Relaxed crystal structures

BaAs2 (Pc), relaxed in PBE:
{"group": "Pc", "cell": {"a": 6.646, "b": 12.716, "c": 8.18, "beta": 127.94}, "sites": [["Ba", "2a", 0, 0.0756, 0], ["Ba", "2a", 0.2772, 0.2743, 0.5686], ["Ba", "2a", 0.5507, 0.4188, 0.2036], ["As", "2a", 0.0996, 0.4897, 0.2358], ["As", "2a", 0.4321, 0.0786, 0.9063], ["As", "2a", 0.5717, 0.1085, 0.4622], ["As", "2a", 0.7206, 0.1565, 0.2538], ["As", "2a", 0.8468, 0.3422, 1.0033], ["As", "2a", 0.8895, 0.3455, 0.7107]]}

BaAs3 (C2/m), relaxed in PBE:
{"group": "C2/m", "cell": {"a": 10.276, "b": 7.858, "c": 6.109, "beta": 113.41}, "sites": [["Ba", "4i", 0.1647, 0, 0.3346], ["As", "4i", -0.0038, 0.5, 0.2044], ["As", "8j", 0.8609, 0.2338, 0.1835]]}

BaAuAs (P63/mmc), relaxed in PBE:
{"group": "P6_3/mmc", "cell": {"a": 4.606, "c": 9.174}, "sites": [["Ba", "2a", 0, 0, 0], ["Au", "2d", "1/3", "2/3", 0.75], ["As", "2c", "1/3", "2/3", 0.25]]}

BaCd2As2 (P-3m1), relaxed in PBE:
{"group": "P-3m1", "cell": {"a": 4.585, "c": 7.749}, "sites": [["Ba", "1a", 0, 0, 0], ["Cd", "2d", "1/3", "2/3", 0.6298], ["As", "2d", "1/3", "2/3", 0.262]]}

BaHg2As2 (P-3m1), relaxed in PBE:
{"group": "P-3m1", "cell": {"a": 4.635, "c": 7.703}, "sites": [["Ba", "1a", 0, 0, 0], ["Hg", "2d", "1/3", "2/3", 0.6495], ["As", "2d", "1/3", "2/3", 0.2629]]}

BaZn2As2 (Pnma), relaxed in PBE:
{"group": "Pnma", "cell": {"a": 10.113, "b": 4.283, "c": 10.959}, "sites": [["Ba", "4c", 0.2479, 0.25, 0.3259], ["Zn", "4c", 0.0491, 0.25, 0.6176], ["Zn", "4c", 0.0988, 0.25, 0.0502], ["As", "4c", 0.4782, 0.25, 0.66], ["As", "4c", 0.3502, 0.25, 0.039]]}

BaCd2As2 (Pnma), relaxed in PBE:
{"group": "Pnma", "cell": {"a": 10.756, "b": 4.498, "c": 11.573}, "sites": [["Ba", "4c", 0.2516, 0.25, 0.3181], ["Cd", "4c", 0.0594, 0.25, 0.6098], ["Cd", "4c", 0.0903, 0.25, 0.0486], ["As", "4c", 0.4767, 0.25, 0.6709], ["As", "4c", 0.3385, 0.25, 0.0254]]}

BaZn2As2 (P-3m1), relaxed in PBE:
{"group": "P-3m1", "cell": {"a": 4.324, "c": 7.602}, "sites": [["Ba", "1a", 0, 0, 0], ["Zn", "2d", "1/3", "2/3", 0.6257], ["As", "2d", "1/3", "2/3", 0.2823]]}

Ba3Hg2As4 (C2/m), relaxed in PBE:
{"group": "C2/m", "cell": {"a": 17.948, "b": 4.685, "c": 7.324, "beta": 117.05}, "sites": [["Ba", "2d", 0, 0.5, 0.5], ["Ba", "4i", 0.6432, 0, 0.1931], ["Hg", "4i", 0.8373, 0, 0.1504], ["As", "4i", 0.7069, 0, 0.7199], ["As", "4i", 0.9999, 0, 0.1696]]}

BaCuAs (P63/mmc), relaxed in PBE:
{"group": "P6_3/mmc", "cell": {"a": 4.366, "c": 9.276}, "sites": [["Ba", "2a", 0, 0, 0], ["Cu", "2d", "1/3", "2/3", 0.75], ["As", "2c", "1/3", "2/3", 0.25]]}

BaIn2As2 (P63/mmc), relaxed in PBE:
{"group": "P6_3/mmc", "cell": {"a": 4.381, "c": 18.73}, "sites": [["Ba", "2a", 0, 0, 0], ["In", "4f", "1/3", "2/3", 0.1743], ["As", "4f", "1/3", "2/3", 0.6138]]}

BaIn2As2 (R-3m), relaxed in PBE:
{"group": "R-3m", "cell": {"a": 4.385, "c": 28.06}, "sites": [["Ba", "3a", 0, 0, 0], ["In", "6c", 0, 0, 0.4496], ["As", "6c", 0, 0, 0.2575]]}
